Relaxed surfaces of Nb2N3 (P-4m2)

Miller indices refer to the conventional cell with roughly a = 3.0 Å, c = 5.8 Å. A slab's termination, or an adsorbate's site, needn't be the most stable one. Unless it was free, the lattice is the bulk crystal's, which may come from another functional.

A (101) slab (18 N and 12 Nb atoms), relaxed in r2SCAN with the first 13 atoms held:
30
Lattice="2.9756 0 0 0 6.5218 0 0 0 30.0912" pbc="T T F"
N 0 3.857 12.11
N 1.488 1.719 12.686
N 1.488 5.71 13.06
Nb 0 0.515 13.74
Nb 1.488 3.704 13.703
N 0 2.5 14.758
N 1.488 0.362 15.334
N 1.488 4.352 15.708
Nb 1.488 2.346 16.351
Nb 0 5.679 16.388
N 0 1.142 17.406
N 1.488 5.526 17.981
N 1.488 2.995 18.355
N 1.486 4.432 7.493
N 2.974 1.337 8.142
Nb 2.973 3.472 8.342
Nb 1.487 6.469 8.539
N 2.975 5.265 9.536
N 1.487 3.103 9.982
N 1.486 0.538 10.502
Nb 2.975 1.919 11.037
Nb 1.487 5.063 11.095
Nb 1.488 0.993 18.977
Nb 0 4.308 19.051
N 0 6.474 20.127
N 1.488 4.202 20.616
Nb 1.488 6.155 21.694
Nb 0 3.228 21.78
N 1.488 1.771 21.96
N 0 5.092 22.641

A (212) slab (27 N and 18 Nb atoms), relaxed in r2SCAN with the first 20 atoms held:
45
Lattice="6.5218 0 0 -1.3576 6.5137 0 0 0 25.7451" pbc="T T F"
Nb 5.062 1.055 10.739
N 1.719 4.436 11.019
N 3.857 2.843 11.097
N -0.812 4.588 11.361
Nb 0.515 6.224 11.377
Nb 3.704 4.85 11.949
N 1.719 1.718 12.228
N 3.857 0.124 12.307
N 5.71 1.87 12.57
Nb 0.515 3.506 12.587
Nb 3.704 2.131 13.158
N 0.362 5.513 13.438
N 2.5 3.919 13.517
Nb 0.515 0.787 13.797
N 4.352 5.665 13.78
Nb 2.346 5.926 14.368
N 0.362 2.794 14.648
N 2.5 1.201 14.726
N 4.352 2.946 14.989
Nb -0.843 4.582 15.006
N 1.434 1.039 7.359
N 3.071 6.27 7.452
Nb 3.26 1.358 7.908
Nb 6.397 0.396 8.262
N 2.914 3.342 8.522
N 5.317 1.99 8.738
N 0.031 4.867 8.687
Nb 2.117 5.107 8.806
Nb 5.104 3.938 9.489
N 3.064 0.642 9.734
N 3.857 5.604 9.897
N 0.562 0.847 10.174
Nb 1.945 2.459 10.285
Nb 2.335 3.179 15.468
N 0.366 0.101 15.91
N 1.275 4.968 15.987
Nb 5.613 1.928 16.209
N 4.328 0.512 16.563
Nb 2.18 0.556 16.826
N 5.467 3.766 17.102
N 1.597 2.373 17.293
Nb 4.652 5.477 17.568
Nb 1.21 4.363 17.896
N -0.079 5.964 18.346
N 2.934 4.853 18.397

A (001) slab (9 N and 6 Nb atoms), relaxed in r2SCAN:
15
Lattice="2.9756 0 0 0 2.9756 0 0 0 30.5507" pbc="T T F"
N 1.488 0 7.378
Nb 0 1.488 7.985
N 1.488 1.488 9.482
Nb 1.488 0 10.975
N 0 1.488 11.551
N 1.488 0 13.196
Nb 0 1.488 13.79
N 1.488 1.488 15.275
Nb 1.488 0 16.761
N 0 1.488 17.355
N 1.488 0 19
Nb 0 1.488 19.576
N 1.488 1.488 21.069
Nb 1.488 0 22.566
N 0 1.488 23.172

A (100) slab (30 N and 20 Nb atoms), relaxed in r2SCAN:
50
Lattice="5.9512 0 0 2.9756 5.8034 0 0 0 29.658" pbc="T T F"
N 6.01 4.824 7.518
Nb 3.034 1.092 7.682
N 3.034 3.309 7.913
N 1.563 0.814 8.835
N 4.505 0.814 8.835
Nb 4.515 4.407 8.874
Nb 7.505 4.407 8.874
Nb 6.01 1.422 10.328
N 1.532 2.896 10.344
N 4.536 2.896 10.344
N 3.034 5.032 10.345
N 6.01 4.981 10.411
Nb 3.034 1.407 10.473
N 1.531 0.817 11.844
N 4.537 0.817 11.844
Nb 4.52 4.376 11.853
Nb 7.499 4.376 11.854
Nb 3.034 1.419 13.347
Nb 6.01 1.414 13.309
N 3.034 4.991 13.338
N 6.01 4.993 13.336
N 1.543 2.909 13.361
N 4.526 2.909 13.36
N 1.546 0.832 14.829
N 4.522 0.832 14.829
Nb 4.522 4.406 14.829
Nb 7.497 4.406 14.829
Nb 3.034 1.414 16.349
Nb 6.01 1.419 16.311
N 1.55 2.909 16.298
N 4.518 2.909 16.297
N 3.034 4.993 16.322
N 6.01 4.991 16.32
N 1.561 0.817 17.814
N 4.507 0.817 17.814
Nb 4.524 4.376 17.805
Nb 7.495 4.376 17.805
Nb 6.01 1.407 19.185
N 3.034 4.981 19.247
Nb 3.034 1.422 19.33
N 1.561 2.896 19.314
N 4.508 2.896 19.314
N 6.01 5.032 19.313
N 1.529 0.814 20.823
N 4.539 0.814 20.823
Nb 4.529 4.407 20.784
Nb 7.491 4.407 20.784
N 6.01 3.309 21.745
Nb 6.01 1.092 21.976
N 3.034 4.824 22.14
